Relaxed structures from a DFT study of an O vacancy near the interface of amorphous HfO2 on amorphous InGaZnO4

They can include metastable forms and reference structures, such as a clean host or a free molecule. Learned potentials proposed many of the starting structures, and made any amorphous part.

A periodic cell (Ga20Hf40In20O159Zn20, charge +2), relaxed in HSE06:
259
Lattice="11 0 0 0 11 0 0 0 26.3517" pbc="T T T"
O 7.894 1.035 0.031
O 6.035 8.297 0.101
In 1.732 9.168 0.165
O 5.254 0.003 0.413
Ga 0.696 4.147 0.659
O 3.477 8.183 0.671
In 9.719 1.73 0.823
O 4.179 5.23 0.771
Zn 5.37 1.931 0.954
O 10.311 5.453 0.968
O 0.285 7.802 1.095
O 7.593 9.702 1.487
Zn 7.042 7.525 1.635
In 2.005 0.893 1.687
O 0.609 2.463 1.725
In 9.691 9.405 1.844
In 4.896 9.537 1.787
O 7.253 5.305 1.85
O 0.815 10.166 1.88
Zn 7.316 0.533 2.047
Zn 3.352 3.92 1.963
O 3.685 2.07 2.081
O 1.58 4.887 2.207
In 3.732 6.623 2.3
O 8.83 7.424 2.292
O 6.626 2.37 2.416
Ga 0.601 6.525 2.433
Ga 9.029 5.391 2.477
O 9.321 0.544 2.552
O 5.426 7.753 2.826
O 3.192 10.42 2.791
O 9.373 3.554 3.092
Zn 6.159 4.187 3.059
O 2.004 7.553 3.052
Ga 1.683 9.334 3.403
O 5.84 10.841 3.367
O 4.365 4.8 3.495
In 0.397 3.404 3.641
Zn 4.254 0.967 3.668
O 10.418 5.958 3.715
Zn 8.014 2.429 3.899
O 10.492 9.176 3.902
O 0.852 1.383 4.317
In 10.199 0.157 4.545
O 7.661 6.066 4.64
In 9.216 7.557 4.577
Ga 6.876 10.443 4.799
O 3.726 6.977 4.909
In 5.873 7.325 4.861
O 7.425 8.749 4.932
O 6.699 3.401 5.035
O 8.233 0.768 5.11
O 1.564 4.132 5.123
O 2.17 9.599 5.183
O 3.743 1.754 5.336
In 3.586 4.96 5.431
In 2.023 0.675 6.012
Ga 7.241 4.887 5.998
Zn 5.382 2.252 6.116
Ga 3.06 8.229 6.058
O 6.032 0.156 6.283
O 5.581 5.67 6.331
O 9.95 7.538 6.545
O 0.048 10.741 6.463
O 4.845 8.534 6.674
Ga 1.256 3.805 6.897
Zn 0.331 8.842 6.951
Ga 7.735 1.011 7.057
O 2.925 4.578 7.355
O 1.948 7.735 7.408
Ga 4.925 10.212 7.445
O 1.222 2.061 7.529
O 9.188 2.135 7.495
O 8.355 4.983 7.468
O 3.139 10.667 7.605
O 6.485 2.328 7.686
Ga 9.811 6.145 7.697
O 0.25 5.011 7.812
Zn 5.438 6.937 7.814
O 8.488 10.584 7.98
In 10.385 0.602 8.293
Zn 1.926 6.03 8.342
O 7.089 7.36 8.717
In 8.136 3.353 8.837
O 0.56 9.669 8.877
O 5.761 10.504 9.014
Zn 2.125 2.213 9.202
In 7.553 9.266 9.235
Ga 2.388 10.006 9.201
O 4.423 6.374 9.337
Zn 5.602 1.515 9.424
O 10.166 6.889 9.432
O 3.996 2.773 9.508
Ga 4.248 4.561 9.92
O 3.668 8.947 9.99
O 7.324 1.989 10.207
Ga 10.846 8.544 10.17
O 2.251 0.48 10.262
O 10.166 1.068 10.297
O 6.11 4.593 10.323
O 2.339 5.559 10.27
O 9.028 4.072 10.597
In 6.373 6.702 10.606
Ga 3.151 7.271 10.707
O 9.21 9.253 10.661
Ga 9.634 5.798 10.829
O 1.504 2.783 10.983
O 1.377 8.053 11.106
O 6.481 8.861 11.08
Ga 4.936 9.941 11.076
In 8.432 0.677 11.318
O 5.131 0.767 11.273
Zn 0.683 0.705 11.493
In 3.455 1.865 11.588
Zn 6.877 3.427 11.697
Ga 1.693 4.457 11.697
O 8.205 6.549 11.679
O 3.683 4.074 11.888
O 10.966 5.221 11.96
O 4.581 6.848 11.958
In 9.803 3.312 12.484
O 0.279 10.048 12.526
In 8.564 8.543 12.593
O 4.223 9.523 12.745
O 7.955 2.218 12.846
Ga 4.559 5.293 12.922
Ga 1.038 8.422 12.992
O 8.087 10.601 13.006
O 10.825 1.672 13.143
O 2.712 1.104 13.342
O 6.245 4.589 13.259
O 1.998 6.769 13.437
O 10.389 7.563 13.379
Zn 5.498 8.344 13.462
O 1.339 4.018 13.575
Zn 7.758 5.907 13.805
O 7.204 7.736 13.872
Zn 10.317 10.835 13.937
O 9.391 4.67 14.021
Hf 0.219 5.794 14.14
Zn 3.286 10.372 14.16
Hf 1.457 2.194 14.445
Hf 7.433 1.002 14.606
O 4.221 5.501 14.726
O 1.84 8.91 14.739
O 5.672 2.285 15.059
Hf 2.979 7.16 15.252
O 4.694 8.237 15.291
Hf 5.681 4.257 15.404
O 8.993 10.943 15.361
O 0.69 0.359 15.502
O 8.456 2.405 15.687
O 6.109 10.85 15.702
O 2.892 2.651 15.844
O 7.327 5.272 15.756
O 1.626 5.707 15.814
O 0.117 2.84 15.89
O 10.195 6.054 15.931
O 3.37 10.753 16.066
Hf 9.186 4.309 16.207
Hf 4.531 1.286 16.502
Hf 10.025 1.2 16.556
Hf 1.286 9.748 16.699
Hf 5.822 9.053 16.751
O 7.496 8.069 16.923
O 2.393 7.867 17.121
O 10.809 8.269 17.141
O 5.378 4.265 17.341
Hf 1.759 3.349 17.47
Hf 0.608 6.422 17.46
O 10.876 4.336 17.639
O 10.447 10.608 17.797
O 5.072 7.395 17.876
O 5.831 1.445 18.032
O 8.303 4.614 17.983
Hf 6.723 6.094 18.126
Hf 9.027 8.74 18.117
O 9.32 1.996 18.27
O 3.459 2.272 18.251
O 2.243 10.223 18.341
O 2.098 5.133 18.547
O 5.089 9.89 18.523
O 1.023 1.929 18.593
O 7.949 10.391 18.568
Hf 3.522 8.467 18.981
Hf 5.2 3.194 19.13
O 8.1 7.166 19.176
Hf 9.802 3.8 19.292
O 10.573 6.074 19.329
Hf 9.611 0.427 19.598
Hf 2.534 0.817 19.63
Hf 6.282 0.217 19.734
O 5.826 5.265 19.698
O 1.642 7.718 19.67
O 9.964 8.824 19.964
O 6.817 2.464 20.142
O 4.529 1.243 20.35
Hf 1.363 5.718 20.38
O 0.447 0.134 20.578
O 8.624 4.776 20.575
O 4.237 7.569 20.648
O 2.94 9.886 20.609
O 9.639 2.196 20.713
O 0.423 3.971 20.696
O 4.13 3.805 20.763
O 8.086 0.119 20.93
Hf 9.237 6.704 20.884
Hf 0.768 9.073 21.019
O 2.235 1.94 21.34
O 5.954 9.877 21.433
Hf 4.653 5.679 21.556
Hf 7.504 3.494 21.697
Hf 0.335 2.16 21.798
O 0.15 6.945 21.762
O 7.843 7.762 21.882
O 2.537 5.883 21.999
Hf 4.139 9.195 22.197
Hf 4.079 2.3 22.257
O 6.464 5.146 22.313
Hf 7.846 9.724 22.383
O 10.053 9.434 22.523
O 2.047 8.609 22.603
O 4.013 0.205 22.801
O 6.117 2.38 22.832
O 8.907 5.623 22.903
O 5.057 7.325 23.089
O 8.693 2.78 23.181
O 4.111 4.238 23.2
O 0.543 0.732 23.382
O 0.377 3.311 23.469
Hf 1.501 6.88 23.457
Hf 7.198 6.653 23.557
O 8.525 10.971 24.028
O 7.189 8.682 24.118
O 3.166 2.069 24.242
Hf 9.635 4.315 24.26
Hf 10.401 10.273 24.303
O 3.967 9.27 24.446
O 6.147 0.223 24.502
Hf 7.239 1.98 24.526
O 0.051 5.906 24.631
Hf 4.158 0.258 24.805
O 2.947 6.324 24.797
Hf 1.159 1.992 24.884
O 0.588 8.491 24.867
O 5.74 5.772 25.03
Hf 3.993 4.265 25.148
Hf 4.562 7.487 25.203
O 8.385 6.35 25.33
O 8.044 3.677 25.392
O 5.441 2.829 25.605
O 10.575 3.17 25.839
Hf 7.267 9.955 25.751
O 10.917 0.59 25.862
Hf 10.118 7.156 25.899
O 9.319 9.154 25.924
O 2.16 3.621 25.983
O 2.441 0.198 26.055
Zn 7.028 5.015 26.303

A periodic cell (Ga20Hf40In20O159Zn20, charge +1, net moment 1 μB), relaxed in HSE06:
259
Lattice="11 0 0 0 11 0 0 0 26.3517" pbc="T T T"
O 7.885 1.021 0.063
O 6.021 8.353 0.079
In 1.697 9.255 0.202
O 4.351 5.668 0.42
O 5.119 0.081 0.512
Ga 0.817 4.214 0.719
O 3.407 8.235 0.683
In 9.613 1.949 0.902
O 10.385 5.503 0.925
Zn 5.12 2.011 1.022
O 0.229 7.873 1.128
O 7.587 9.696 1.486
Zn 6.96 7.419 1.568
O 7.163 5.298 1.74
In 9.655 9.431 1.842
In 4.838 9.502 1.797
In 1.875 0.945 1.889
O 0.668 2.697 1.922
O 0.772 10.185 1.937
Zn 7.221 0.533 1.983
O 1.828 5.181 2.018
In 3.615 6.525 2.152
O 8.771 7.369 2.249
O 3.547 2.135 2.261
Ga 8.982 5.376 2.272
Ga 0.571 6.551 2.438
O 6.443 2.302 2.484
O 9.277 0.601 2.569
O 9.136 3.455 2.655
O 5.348 7.676 2.765
O 3.168 10.398 2.848
Zn 2.788 3.712 3.011
Zn 6.122 4.173 2.984
O 1.96 7.56 3.119
Ga 1.688 9.328 3.433
O 5.83 10.754 3.381
O 4.364 4.821 3.485
O 10.357 5.793 3.628
Zn 4.291 0.915 3.677
Zn 7.939 2.364 3.841
In 10.942 3.259 3.882
O 10.382 9.137 3.896
O 0.95 1.169 4.182
In 10.166 0.125 4.532
In 9.171 7.481 4.507
O 7.616 6.018 4.59
O 1.747 4.001 4.841
In 5.853 7.303 4.777
Ga 6.87 10.394 4.811
O 7.397 8.693 4.944
O 6.697 3.367 5.039
O 3.743 6.995 4.955
O 8.201 0.73 5.124
O 3.753 1.711 5.344
O 2.093 9.527 5.251
In 3.739 5.013 5.492
In 2.029 0.616 5.981
Ga 7.259 4.854 5.97
Zn 5.387 2.219 6.11
Ga 3.067 8.212 6.119
O 6.026 0.127 6.296
O 5.625 5.665 6.355
O 9.96 7.493 6.466
O 0.015 10.737 6.453
Ga 1.315 3.757 6.671
O 4.841 8.528 6.727
Zn 0.338 8.818 6.865
Ga 7.728 0.987 7.049
O 2.915 4.536 7.288
O 1.256 2.063 7.428
O 8.361 4.959 7.448
O 1.933 7.696 7.444
O 9.175 2.102 7.522
Ga 4.925 10.206 7.472
O 0.282 4.961 7.579
Ga 9.842 6.093 7.609
O 3.138 10.651 7.606
O 6.476 2.305 7.693
Zn 5.478 6.957 7.815
O 8.472 10.554 7.978
In 10.365 0.553 8.287
Zn 1.884 5.955 8.301
O 7.115 7.339 8.741
In 8.122 3.338 8.831
O 0.554 9.642 8.844
O 5.764 10.497 9.042
Zn 2.096 2.242 9.136
In 7.563 9.25 9.25
Ga 2.372 9.998 9.19
O 4.432 6.364 9.322
Zn 5.588 1.516 9.419
O 10.232 6.797 9.361
O 3.978 2.779 9.49
Ga 4.254 4.559 9.921
O 3.661 8.953 9.99
Ga 10.867 8.47 10.105
O 2.212 0.495 10.219
O 7.298 2.001 10.225
O 2.331 5.542 10.226
O 10.139 1.026 10.292
O 6.116 4.585 10.318
O 9.057 4.043 10.576
In 6.378 6.692 10.619
O 9.244 9.161 10.638
Ga 3.156 7.256 10.661
Ga 9.642 5.773 10.792
O 1.482 2.796 10.935
O 1.383 8.03 11.084
O 6.488 8.857 11.086
Ga 4.941 9.942 11.065
In 8.409 0.695 11.33
O 5.101 0.774 11.263
Zn 0.665 0.69 11.475
In 3.416 1.864 11.547
Zn 6.858 3.42 11.71
Ga 1.688 4.457 11.674
O 8.226 6.526 11.661
O 3.673 4.082 11.874
O 10.973 5.232 11.946
O 4.573 6.841 11.937
In 9.815 3.314 12.481
O 0.298 10.047 12.53
In 8.6 8.529 12.582
O 4.247 9.534 12.749
O 7.959 2.222 12.857
Ga 4.544 5.299 12.923
Ga 1.055 8.42 12.976
O 8.09 10.588 12.996
O 10.838 1.673 13.13
O 2.712 1.118 13.325
O 6.234 4.59 13.25
O 2.014 6.775 13.43
O 10.408 7.566 13.386
Zn 5.524 8.365 13.469
O 1.344 4.016 13.56
Zn 7.767 5.892 13.797
O 7.224 7.723 13.846
Zn 10.345 10.836 13.941
O 9.407 4.67 14.013
Hf 0.237 5.797 14.136
Zn 3.297 10.392 14.153
Hf 1.47 2.198 14.452
Hf 7.442 1.003 14.616
O 4.229 5.514 14.727
O 1.862 8.923 14.728
O 5.681 2.29 15.075
Hf 2.995 7.186 15.251
O 4.721 8.246 15.297
Hf 5.685 4.264 15.414
O 9.009 10.944 15.351
O 0.709 0.375 15.492
O 8.46 2.403 15.694
O 7.344 5.262 15.738
O 6.126 10.854 15.713
O 1.642 5.726 15.804
O 2.902 2.657 15.851
O 0.116 2.848 15.888
O 10.209 6.053 15.925
O 3.379 10.775 16.059
Hf 9.205 4.308 16.207
Hf 4.55 1.293 16.528
Hf 10.034 1.201 16.556
Hf 1.314 9.769 16.709
Hf 5.853 9.052 16.767
O 7.522 8.056 16.921
O 2.416 7.887 17.119
O 10.829 8.278 17.132
O 5.395 4.269 17.348
Hf 1.784 3.359 17.487
Hf 0.62 6.434 17.452
O 10.897 4.342 17.648
O 10.5 10.623 17.772
O 5.103 7.405 17.884
O 8.323 4.604 17.974
O 5.862 1.461 18.05
Hf 6.75 6.097 18.139
Hf 9.048 8.745 18.119
O 9.336 1.968 18.281
O 3.484 2.281 18.266
O 2.271 10.258 18.346
O 2.117 5.152 18.544
O 5.114 9.905 18.52
O 7.968 10.391 18.541
O 1.041 1.969 18.629
Hf 3.551 8.489 19.002
Hf 5.231 3.205 19.162
O 8.137 7.175 19.186
Hf 9.833 3.745 19.29
O 10.588 6.123 19.316
Hf 9.676 0.381 19.621
Hf 6.315 0.231 19.746
Hf 2.563 0.829 19.675
O 5.838 5.28 19.692
O 1.662 7.75 19.666
O 9.994 8.999 19.937
O 6.838 2.479 20.19
O 4.557 1.243 20.374
Hf 1.373 5.747 20.368
O 8.635 4.73 20.533
O 0.531 0.157 20.597
O 4.255 7.571 20.649
O 2.989 9.897 20.61
O 9.712 2.16 20.725
O 0.424 4.006 20.711
O 4.174 3.801 20.794
O 8.112 0.128 20.911
Hf 9.245 6.629 20.897
Hf 0.8 9.106 21.017
O 2.272 1.97 21.385
O 5.987 9.883 21.44
Hf 4.662 5.691 21.582
O 0.146 6.989 21.735
Hf 7.531 3.519 21.751
Hf 0.374 2.2 21.855
O 7.909 7.768 21.858
O 2.538 5.902 21.978
Hf 4.171 9.189 22.243
Hf 4.121 2.293 22.317
O 6.49 5.171 22.283
Hf 7.893 9.719 22.361
O 10.07 9.502 22.548
O 2.065 8.645 22.593
O 4.04 0.186 22.846
O 6.162 2.39 22.903
O 8.922 5.559 22.855
O 5.07 7.351 23.09
O 8.743 2.799 23.212
O 4.126 4.234 23.209
O 0.577 0.762 23.437
Hf 1.505 6.919 23.436
O 0.404 3.34 23.518
Hf 7.238 6.666 23.568
O 8.5 0.049 24.015
O 7.262 8.709 24.098
O 3.23 2.058 24.301
Hf 9.665 4.353 24.324
Hf 10.391 10.342 24.343
Hf 7.335 1.923 24.544
O 3.936 9.226 24.506
O 6.108 0.256 24.611
O 0.073 5.961 24.596
O 2.92 6.297 24.698
Hf 4.113 0.193 24.874
O 5.873 5.81 24.889
O 0.593 8.563 24.877
Hf 1.177 2.002 24.974
Hf 3.94 4.303 25.165
O 8.483 6.315 25.262
Hf 4.556 7.373 25.289
O 8.131 3.601 25.48
O 5.479 3.056 25.796
Hf 7.277 9.944 25.761
O 10.826 0.684 25.921
O 10.659 3.234 25.91
Hf 10.145 7.199 25.875
O 9.309 9.186 25.905
O 2.193 3.63 25.983
O 2.365 0.302 26.13
Zn 6.765 4.738 26.264

A periodic cell (Ga20Hf40In20O159Zn20, charge +1, net moment 1 μB), relaxed in HSE06:
259
Lattice="11 0 0 0 11 0 0 0 26.3517" pbc="T T T"
O 7.972 1.042 0.046
O 6.069 8.349 0.072
In 1.71 9.261 0.233
O 4.404 5.674 0.411
O 5.198 0.103 0.488
Ga 0.833 4.215 0.724
O 3.451 8.269 0.662
In 9.747 1.855 0.917
Zn 5.208 2.03 1.013
O 10.397 5.506 0.969
O 0.224 7.929 1.165
Zn 6.988 7.364 1.536
O 7.602 9.727 1.484
O 7.257 5.274 1.717
In 1.983 1 1.762
In 4.933 9.53 1.77
O 0.683 2.682 1.932
O 1.864 5.25 1.935
In 9.656 9.417 1.873
Zn 7.272 0.57 1.979
O 0.821 10.265 2.013
In 3.657 6.553 2.126
O 3.636 2.17 2.243
O 8.771 7.373 2.277
O 6.568 2.377 2.423
Ga 9.037 5.389 2.375
Ga 0.63 6.6 2.456
O 9.285 0.632 2.601
O 5.378 7.707 2.735
O 3.252 10.463 2.79
Zn 2.953 3.803 2.945
O 9.279 3.542 3.001
Zn 6.161 4.215 2.964
O 2.03 7.633 3.079
Ga 1.825 9.398 3.413
O 5.878 10.832 3.389
O 4.484 4.946 3.503
Zn 4.286 0.928 3.714
O 10.443 5.893 3.686
Zn 7.957 2.381 3.865
O 10.28 9.158 3.916
In 0.156 3.431 3.99
O 0.779 1.378 4.415
O 7.618 5.987 4.529
In 9.122 7.507 4.534
In 10.156 0.112 4.566
O 1.988 4.111 4.607
In 5.789 7.247 4.726
Ga 6.855 10.4 4.845
O 3.687 6.991 4.985
O 7.313 8.676 4.977
O 6.681 3.331 5.068
O 8.213 0.76 5.187
O 2.128 9.631 5.227
O 3.72 1.668 5.389
In 3.59 5.007 5.573
Ga 7.203 4.865 5.926
In 1.95 0.71 6.075
Zn 5.354 2.229 6.105
Ga 2.994 8.229 6.107
O 6.016 0.164 6.311
O 5.61 5.717 6.323
O 9.835 7.533 6.519
O 10.959 10.688 6.506
O 4.746 8.604 6.721
Zn 0.273 8.79 6.912
Ga 10.7 3.236 7
Ga 7.71 1.055 7.068
O 1.804 7.588 7.331
O 8.287 4.949 7.419
Ga 4.857 10.269 7.462
O 0.962 1.983 7.625
O 9.211 2.265 7.614
O 3.243 4.63 7.577
O 0.036 4.902 7.649
O 6.461 2.323 7.7
Ga 9.66 6.189 7.702
Zn 5.525 7.086 7.732
O 3.074 10.729 7.655
Zn 1.741 5.78 8.139
O 8.437 10.689 8.059
In 10.375 0.473 8.408
O 7.185 7.371 8.678
In 7.783 3.525 8.937
O 0.546 9.614 8.894
O 5.726 10.516 9.022
Zn 2.023 2.335 9.175
Ga 4.183 4.625 9.265
O 4.499 6.525 9.268
In 7.519 9.289 9.265
Ga 2.346 10.059 9.251
O 10.176 6.815 9.409
Zn 5.493 1.478 9.475
O 3.926 2.769 9.53
O 6.088 4.551 10.004
O 3.605 8.98 10.016
O 2.394 5.489 10.129
Ga 10.845 8.464 10.175
O 2.148 0.544 10.26
O 7.193 2.01 10.271
O 10.088 1.015 10.364
In 6.316 6.67 10.542
O 8.984 4.044 10.608
Ga 3.15 7.219 10.584
O 9.203 9.168 10.639
Ga 9.596 5.767 10.829
O 1.353 2.829 10.949
O 1.371 7.963 11.091
O 6.429 8.835 11.058
Ga 4.881 9.914 11.12
O 5.013 0.742 11.302
In 8.347 0.719 11.366
Zn 0.638 0.679 11.537
In 3.366 1.917 11.578
Ga 1.691 4.482 11.647
O 8.139 6.515 11.634
Zn 6.794 3.415 11.701
O 10.978 5.26 11.916
O 4.541 6.794 11.89
O 3.474 3.981 12.15
In 9.856 3.292 12.472
O 0.255 9.982 12.511
In 8.539 8.518 12.572
O 4.209 9.473 12.79
O 7.946 2.222 12.875
Ga 4.465 5.272 12.891
Ga 1.034 8.366 12.972
O 7.97 10.562 12.986
O 10.774 1.604 13.167
O 6.18 4.571 13.156
O 2.614 1.061 13.305
O 1.989 6.727 13.439
O 10.36 7.538 13.356
Zn 5.494 8.31 13.494
O 1.141 3.959 13.595
Zn 7.732 5.856 13.751
O 7.198 7.691 13.86
O 9.366 4.656 13.987
Zn 10.333 10.763 13.953
Hf 0.203 5.772 14.133
Zn 3.246 10.375 14.152
Hf 1.42 2.167 14.462
Hf 7.405 0.98 14.597
O 4.25 5.541 14.719
O 1.83 8.886 14.729
O 5.643 2.269 15.054
Hf 2.978 7.162 15.255
O 4.698 8.239 15.325
O 8.966 10.896 15.328
Hf 5.656 4.246 15.393
O 0.666 0.33 15.493
O 8.425 2.365 15.695
O 7.325 5.216 15.695
O 6.09 10.841 15.722
O 2.869 2.636 15.845
O 1.633 5.699 15.807
O 0.076 2.79 15.924
O 10.19 6.021 15.925
O 3.333 10.766 16.058
Hf 9.183 4.271 16.185
Hf 9.983 1.153 16.541
Hf 4.532 1.27 16.52
Hf 1.307 9.747 16.714
Hf 5.852 9.035 16.771
O 7.518 8.027 16.927
O 2.406 7.867 17.127
O 10.817 8.252 17.13
O 5.379 4.252 17.326
Hf 0.609 6.406 17.443
Hf 1.769 3.334 17.491
O 10.894 4.329 17.641
O 10.489 10.598 17.778
O 5.103 7.396 17.897
O 5.858 1.451 18.039
O 8.314 4.591 17.955
Hf 6.753 6.089 18.132
Hf 9.048 8.725 18.123
O 9.333 1.951 18.274
O 3.478 2.258 18.258
O 2.259 10.243 18.357
O 2.115 5.127 18.543
O 5.108 9.901 18.517
O 7.966 10.375 18.539
O 1.04 1.973 18.68
Hf 3.551 8.477 19.001
Hf 5.23 3.191 19.144
O 8.141 7.154 19.187
Hf 9.838 3.734 19.277
O 10.6 6.109 19.317
Hf 9.686 0.374 19.615
Hf 6.324 0.225 19.733
Hf 2.568 0.818 19.679
O 5.841 5.266 19.68
O 1.676 7.735 19.681
O 9.999 8.965 19.945
O 6.843 2.47 20.173
O 4.566 1.239 20.367
Hf 1.388 5.732 20.368
O 8.647 4.727 20.523
O 0.531 0.143 20.607
O 2.996 9.887 20.616
O 9.715 2.154 20.709
O 0.422 4.002 20.72
O 4.27 7.565 20.65
O 4.182 3.793 20.786
O 8.126 0.123 20.907
Hf 9.266 6.625 20.89
Hf 0.812 9.09 21.024
O 2.283 1.958 21.393
O 6.008 9.874 21.433
Hf 4.685 5.683 21.575
Hf 7.551 3.503 21.731
O 0.166 6.973 21.742
Hf 0.379 2.192 21.84
O 7.928 7.766 21.851
O 2.558 5.89 21.979
Hf 4.196 9.18 22.232
Hf 4.143 2.291 22.303
O 6.519 5.165 22.269
Hf 7.913 9.713 22.355
O 2.083 8.636 22.604
O 10.103 9.476 22.552
O 4.076 0.189 22.831
O 6.194 2.386 22.894
O 8.955 5.563 22.851
O 5.097 7.343 23.079
O 8.796 2.783 23.175
O 4.155 4.23 23.207
O 0.588 0.758 23.429
Hf 1.528 6.907 23.438
O 0.442 3.338 23.513
Hf 7.264 6.665 23.557
O 8.551 0.04 24.009
O 7.285 8.712 24.092
O 3.255 2.052 24.29
Hf 9.698 4.351 24.3
Hf 10.432 10.318 24.335
Hf 7.394 1.924 24.52
O 3.998 9.232 24.48
O 6.165 0.261 24.589
O 0.106 5.946 24.626
O 2.955 6.297 24.698
Hf 4.172 0.194 24.85
Hf 1.216 2.011 24.94
O 5.905 5.814 24.878
O 0.625 8.546 24.9
Hf 3.971 4.308 25.162
O 8.508 6.348 25.256
Hf 4.592 7.381 25.273
O 8.144 3.634 25.406
O 5.512 3.065 25.778
Hf 7.323 9.952 25.753
O 10.926 0.646 25.93
O 10.673 3.217 25.916
Hf 10.167 7.184 25.9
O 9.339 9.188 25.914
O 2.223 3.611 25.992
O 2.435 0.28 26.116
Zn 6.805 4.741 26.25
